SrNa2SiTe4 (I-42m)

SrNa2SiTe4 was derived from SrAg2SiTe4 (I222; itself a constructed crystal) by replacing Ag by Na.

Method
The geometry is from r2SCAN (our DFT code, 500 eV cutoff) under symmetry constraints. Values from the hybrid HSE06 (our DFT code) and PBEsol (our DFT code) follow a separate relaxation.

Computing times, on virtual CPUs of a shared AMD EPYC server
Method | k-points | One run
r2SCAN (our DFT code) | 5×5×5 | 67 s on 1 CPU
r2SCAN (VASP) | 5×5×5 | not given
PBEsol (our DFT code) | 5×5×5 | 48 s on 1 CPU
TASK (GPAW) | 5×5×5 | not given
MS2 (GPAW) | 5×5×5 | not given
HSE06 (our DFT code) | 3×3×3 | 71 s on 1 CPU
One run is the wall time to compute the 8-atom cell from scratch, at fixed geometry with those k-points, plus any analysis of its bands, orbitals and charges, which differs between methods. Semilocal runs correct the energies, forces and stresses of HSE06 (our DFT code) for a coarse k-mesh, and a single run's time leaves them out.

A machine-learned potential finds that this structure, once disturbed, distorts and gains at least 20 meV per atom. Spin-orbit coupling is left out of the properties listed below, though the crystal holds Te. The HSE06 k-mesh is coarse, which can put its gap about 0.1 eV off.

Structure
The crystal is tetragonal (I-42m). Its primitive cell in fractional coordinates:
a, b, c = 7.079, 7.079, 7.079 Å; α, β, γ = 109.73°, 109.73°, 108.96°
Si 0.5 0 0.5
Sr 0 0.5 0.5
Na 0.25 0.25 0
Na 0.75 0.75 0
Te 0.1458 0.0066 0.5
Te 0.5066 0.6458 0.5
Te 0.8542 0.3542 0.8608
Te 0.4934 0.9934 0.1392

Na has 4 Te at 3.06 Å; Sr has 8 Te at 3.39 to 3.95 Å; Si has 4 Te at 2.52 Å.

Properties
Property | r2SCAN | HSE06 | PBEsol
Band gap (eV) | 1.42 | 1.85 | 0.99
Formation energy (eV/atom) | −0.971 | −0.933 | −0.775
Volume per atom (Å³) | 34.14 | 34.20 | 32.87
Harmonic-mean electron mass (m_e) | 0.388 | 0.373 | 0.364
Harmonic-mean hole mass (m_e) | 0.72 | 0.68 | 0.68
Highest TO phonon at Γ (cm⁻¹) | 346 | n/a | 343

In r2SCAN the gap is direct; the valence edge is mainly Te p; the conduction edge is mainly Te p and Si s.

Stability
At 0 K, r2SCAN finds no imaginary vibration at the zone centre, though PBEsol finds a vibration that is very soft or unstable.